Relaxed point defects in LiTaO2 (P63/mmc)

Each is one defect in a periodic cell, named by the atoms that it adds and removes. Nearby atoms may have rearranged, and its site needn't be the most stable one. Unless it was free, the lattice is the bulk crystal's, which may come from another functional.

Ta in place of one O atom (Li24O47Ta25, charge +3, atomic moments summing to 1.5 μB), loosely relaxed in r2SCAN:
96
Lattice="8.6194 4.9764 0 0 9.9529 0 0 0 10.8437" pbc="T T T"
Li 3.219 5.416 0.026
Li 5.588 9.848 0.002
Li 5.876 5.133 0.061
Li 6.856 7.678 0.101
Li 8.488 9.891 0.074
Li 8.234 13.627 0.252
Ta 0.56 1.268 0.36
O 2.566 1.768 1.2
O 1.184 9.294 1.218
O 4.131 9.212 1.323
O 8.396 11.75 1.333
O 4.095 4.249 1.356
O 6.927 4.22 1.435
O 1.225 4.329 1.427
O 5.56 6.741 1.372
O 2.696 6.752 1.353
O 6.982 9.225 1.37
O 5.524 11.698 1.359
Ta 2.657 10.066 2.641
Ta 1.207 2.642 2.724
Ta 4.079 2.59 2.683
Ta 2.673 5.108 2.726
Ta 5.52 5.078 2.74
Ta 1.228 7.584 2.685
Ta 4.115 7.575 2.704
Ta 6.992 7.563 2.731
Ta 5.535 10.05 2.704
Ta 8.404 10.085 2.736
Ta 6.95 12.529 2.736
Ta 8.362 5.079 2.754
O 2.656 1.727 4.007
O 2.677 6.769 4.031
O 1.268 9.248 4.021
O 4.088 9.237 3.994
O 5.512 11.693 4.035
O 4.091 4.221 4.051
O 6.95 4.224 4.088
O 1.24 4.285 4.073
O 5.553 6.736 4.058
O 8.452 6.727 4.091
O 6.987 9.225 4.055
O 8.436 11.742 4.054
Li 2.805 4.877 5.44
Li 4.284 7.407 5.426
Li 1.444 7.504 5.401
Li 2.848 9.954 5.364
Li 5.78 10.01 5.425
Li 4.277 12.418 5.405
Li 0.038 0.056 5.48
Li 1.39 2.44 5.453
Li 5.734 4.946 5.484
Li 0.018 5.014 5.473
Li 7.183 7.472 5.486
Li 7.241 12.547 5.453
O 3.042 3.244 6.794
O 1.598 5.69 6.812
O 4.514 5.721 6.828
O 0.159 8.214 6.8
O 3.045 8.198 6.767
O 5.951 8.194 6.843
O 1.584 10.707 6.79
O 4.494 10.707 6.771
O 7.371 10.679 6.828
O 5.942 13.214 6.826
O 0.17 3.218 6.865
O 7.371 5.731 6.872
Ta 3.07 4.893 8.143
Ta 1.626 7.358 8.113
Ta 4.498 7.377 8.137
Ta 3.07 9.856 8.084
Ta 5.929 9.861 8.138
Ta 4.508 12.352 8.121
Ta 1.641 2.396 8.16
Ta 0.193 4.875 8.194
Ta 5.949 4.89 8.201
Ta 7.38 7.368 8.23
Ta 0.192 9.846 8.175
Ta 7.371 12.34 8.154
O 3.109 3.233 9.455
O 1.646 5.712 9.516
O 4.5 5.746 9.513
O 0.223 8.155 9.46
O 3.047 8.215 9.454
O 5.865 8.243 9.517
O 1.687 10.655 9.483
O 4.477 10.689 9.454
O 7.344 10.675 9.508
O 5.931 13.163 9.52
O 0.241 3.133 9.71
O 7.475 5.734 9.71
Li 3.059 9.895 10.717
Li 4.413 2.666 10.807
Li 1.948 3.488 10.825
Li 1.515 7.273 10.753
Li 4.314 7.589 10.84
Li 6.818 11.915 10.837

Ta in place of one O atom (Li24O47Ta25, charge +5), loosely relaxed in r2SCAN:
96
Lattice="8.6194 4.9764 0 0 9.9529 0 0 0 10.8437" pbc="T T T"
Li 4.168 2.686 0.021
Li 5.581 5.011 0.002
Li 4.453 7.654 0.021
Li 3.007 5.253 0.061
Ta 8.6 9.287 0.131
Li 5.601 10.235 0.066
Li 1.896 7.846 0.156
Li 6.737 12.821 0.156
O 2.877 1.813 1.355
O 4.298 4.302 1.383
O 7.188 4.293 1.375
O 1.49 4.404 1.355
O 2.875 6.787 1.413
O 5.722 6.789 1.357
O 1.418 9.266 1.374
O 4.305 9.28 1.388
O 7.098 9.389 1.363
O 8.612 11.737 1.433
O 5.732 11.774 1.413
Ta 1.398 2.639 2.669
Ta 4.296 2.641 2.733
Ta 5.746 5.142 2.715
Ta 8.614 5.12 2.72
Ta 4.306 7.621 2.735
Ta 7.199 7.624 2.674
Ta 2.854 10.12 2.715
Ta 2.892 5.147 2.76
Ta 1.432 7.621 2.764
Ta 5.708 10.13 2.764
Ta 8.609 10.124 2.83
Ta 7.175 12.604 2.765
O 2.841 1.81 4.024
O 5.76 6.783 4.029
O 8.61 6.797 4.037
O 1.423 9.292 4.049
O 1.434 4.267 4.078
O 4.307 4.294 4.055
O 7.182 4.32 4.052
O 2.88 6.777 4.076
O 7.166 9.249 4.084
O 4.294 9.271 4.054
O 5.726 11.768 4.076
O 8.614 11.777 4.11
Li 1.429 2.355 5.376
Li 5.78 4.78 5.439
Li 7.19 7.322 5.384
Li 2.846 9.749 5.437
Li 0.004 9.817 5.432
Li 2.9 4.759 5.478
Li 1.431 7.249 5.493
Li 4.312 7.24 5.456
Li 5.722 9.717 5.48
Li 8.612 9.721 5.467
Li 4.313 12.233 5.455
Li 7.19 12.224 5.495
O 0.008 3.149 6.749
O 2.89 3.156 6.792
O 1.448 5.642 6.825
O 4.298 5.631 6.819
O 7.178 5.613 6.773
O 0.007 8.09 6.825
O 2.876 8.106 6.824
O 5.748 8.132 6.791
O 1.453 10.584 6.771
O 4.339 10.604 6.819
O 7.189 10.619 6.827
O 5.761 13.085 6.824
Ta 1.455 2.283 8.076
Ta 0.011 4.797 8.1
Ta 5.744 4.795 8.131
Ta 4.322 7.29 8.146
Ta 7.183 7.266 8.08
Ta 0.006 9.774 8.113
Ta 2.892 9.772 8.129
Ta 4.317 12.262 8.145
Ta 2.884 4.79 8.167
Ta 1.454 7.294 8.174
Ta 5.756 9.766 8.168
Ta 7.179 12.273 8.174
O 0.017 3.078 9.455
O 2.849 3.115 9.467
O 4.319 5.64 9.487
O 7.187 5.63 9.454
O 2.917 8.148 9.499
O 5.79 8.095 9.475
O 0.007 8.181 9.516
O 1.447 10.605 9.455
O 4.315 10.612 9.486
O 5.718 13.124 9.5
O 1.352 5.537 9.641
O 7.284 10.513 9.646
Li 0.011 6.72 10.465
Li 1.712 2.039 10.725
Li 6.905 6.984 10.742
Li 0.014 9.727 10.782
Li 3.028 9.998 10.838

Ta in place of one O atom (Li24O47Ta25, charge +4, atomic moments summing to 0.8 μB), loosely relaxed in r2SCAN:
96
Lattice="8.6194 4.9764 0 0 9.9529 0 0 0 10.8437" pbc="T T T"
Li 3.226 5.442 0.025
Li 5.594 9.84 0.001
Li 5.861 5.131 0.069
Li 6.849 7.693 0.116
Li 8.488 9.915 0.084
Li 8.201 13.595 0.245
Ta 0.594 1.245 0.285
O 2.525 1.796 1.169
O 1.148 9.308 1.187
O 4.118 9.22 1.323
O 8.377 11.754 1.332
O 6.905 4.227 1.434
O 1.203 4.342 1.426
O 4.08 4.261 1.354
O 2.683 6.759 1.353
O 5.555 6.754 1.384
O 6.967 9.227 1.384
O 5.508 11.707 1.359
Ta 2.634 10.075 2.621
Ta 1.18 2.644 2.702
Ta 4.066 2.601 2.673
Ta 2.652 5.116 2.724
Ta 5.508 5.078 2.742
Ta 8.352 5.095 2.729
Ta 1.212 7.588 2.674
Ta 4.095 7.588 2.705
Ta 5.514 10.062 2.707
Ta 8.397 10.095 2.739
Ta 6.933 12.541 2.734
Ta 6.95 7.588 2.757
O 2.634 1.737 3.988
O 4.072 4.225 4.041
O 2.658 6.778 4.026
O 1.25 9.259 4.005
O 4.056 9.255 3.983
O 5.492 11.706 4.03
O 8.423 11.756 4.046
O 6.941 4.233 4.079
O 1.227 4.289 4.065
O 5.53 6.745 4.063
O 8.438 6.732 4.08
O 6.967 9.241 4.062
Li 1.385 2.439 5.443
Li 4.27 2.467 5.403
Li 2.798 4.865 5.44
Li 4.273 7.394 5.429
Li 1.439 7.508 5.399
Li 2.831 9.96 5.353
Li 5.784 10.026 5.429
Li 0.034 0.06 5.471
Li 5.742 4.945 5.49
Li 0.023 5.009 5.482
Li 7.201 7.463 5.508
Li 7.246 12.558 5.454
O 3.055 3.234 6.801
O 1.609 5.67 6.824
O 4.534 5.71 6.838
O 0.173 8.207 6.811
O 3.057 8.183 6.77
O 1.595 10.699 6.796
O 4.512 10.702 6.775
O 7.389 10.669 6.84
O 5.965 13.214 6.836
O 0.184 3.203 6.877
O 7.39 5.724 6.89
O 5.976 8.178 6.856
Ta 3.092 4.881 8.145
Ta 1.639 7.342 8.112
Ta 4.513 7.367 8.139
Ta 3.094 9.84 8.074
Ta 5.946 9.85 8.139
Ta 4.529 12.35 8.12
Ta 1.659 2.381 8.169
Ta 0.203 4.864 8.204
Ta 5.958 4.881 8.212
Ta 7.397 7.362 8.249
Ta 0.216 9.836 8.189
Ta 7.389 12.328 8.158
O 3.062 8.205 9.446
O 4.493 10.68 9.443
O 3.125 3.221 9.451
O 1.66 5.698 9.517
O 4.514 5.737 9.514
O 0.242 8.142 9.459
O 5.877 8.236 9.524
O 1.738 10.625 9.482
O 7.356 10.667 9.509
O 5.949 13.158 9.523
O 0.256 3.097 9.751
O 7.515 5.746 9.774
Li 1.516 7.276 10.749
Li 3.107 9.877 10.691
Li 4.417 2.686 10.808
Li 1.956 3.532 10.815
Li 4.321 7.591 10.839
Li 6.794 11.898 10.833

O in place of one Ta atom (Li24O49Ta23, charge +1), loosely relaxed in r2SCAN:
96
Lattice="8.6194 4.9764 0 0 9.9529 0 0 0 10.8437" pbc="T T T"
Li 0.278 0.16 0.4
O 6.81 3.931 1.16
O 0.056 1.929 1.31
O 1.7 9.037 1.314
O 4.265 4.117 1.424
O 1.439 4.234 1.393
O 2.949 6.618 1.391
O 5.887 6.552 1.418
O 0.002 6.799 1.419
O 4.391 9.08 1.394
O 7.206 9.196 1.395
O 2.779 11.556 1.414
O 5.699 11.592 1.423
O 7.852 4.535 2.002
Ta 1.373 2.579 2.707
Ta 2.876 4.992 2.726
Ta 0.011 5.091 2.717
Ta 4.414 7.413 2.717
Ta 1.545 7.512 2.696
Ta 7.279 7.53 2.695
Ta 2.924 9.849 2.708
Ta 5.762 9.948 2.725
Ta 4.228 12.393 2.734
Ta 5.732 4.864 2.755
Ta 7.079 12.484 2.755
O 0.015 1.812 4.034
O 1.422 4.214 4.037
O 2.932 6.639 4.036
O 5.892 6.58 4.018
O 0.028 6.788 4.019
O 1.579 9.06 4.033
O 4.365 9.075 4.036
O 7.214 9.169 4.032
O 2.752 11.541 4.013
O 4.25 4.123 4.05
O 5.696 11.574 4.05
O 6.907 3.988 4.219
Li 8.56 14.893 4.846
Li 7.234 7.387 5.447
Li 1.398 7.549 5.448
Li 1.365 2.397 5.46
Li 4.323 2.499 5.487
Li 5.795 4.933 5.495
Li 0 4.952 5.47
Li 2.86 4.974 5.47
Li 4.287 7.477 5.47
Li 2.756 9.941 5.461
Li 5.735 9.944 5.47
Li 7.17 12.507 5.496
O 0.002 3.315 6.78
O 2.876 3.312 6.786
O 1.438 5.798 6.776
O 4.308 5.8 6.78
O 7.168 5.808 6.798
O 2.874 8.292 6.78
O 5.742 8.293 6.776
O 1.448 10.786 6.799
O 4.309 10.781 6.785
O 7.18 10.778 6.78
O 5.731 13.258 6.809
O 8.617 13.252 6.798
Ta 1.437 2.482 8.142
Ta 0.001 4.975 8.135
Ta 2.872 4.972 8.142
Ta 5.745 4.974 8.143
Ta 1.434 7.459 8.134
Ta 4.311 7.462 8.135
Ta 7.179 7.462 8.134
Ta 5.744 9.949 8.142
Ta 2.87 9.952 8.142
Ta 7.182 12.437 8.143
Ta 8.615 14.925 8.138
Ta 4.303 12.434 8.151
O 0.001 3.324 9.488
O 2.87 3.318 9.51
O 1.437 5.801 9.5
O 4.308 5.809 9.506
O 7.171 5.817 9.483
O 0.006 8.274 9.482
O 2.881 8.287 9.489
O 5.746 8.291 9.5
O 1.44 10.781 9.502
O 4.311 10.774 9.511
O 7.188 10.774 9.505
O 5.737 13.261 9.492
Li 1.433 2.509 10.81
Li 4.338 2.504 10.82
Li 0.022 4.92 10.803
Li 2.852 5.009 10.823
Li 5.724 5.096 10.777
Li 7.278 7.409 10.799
Li 4.272 7.509 10.805
Li 1.437 7.573 10.801
Li 2.887 9.945 10.809
Li 5.762 9.916 10.821
Li 7.273 12.363 10.777
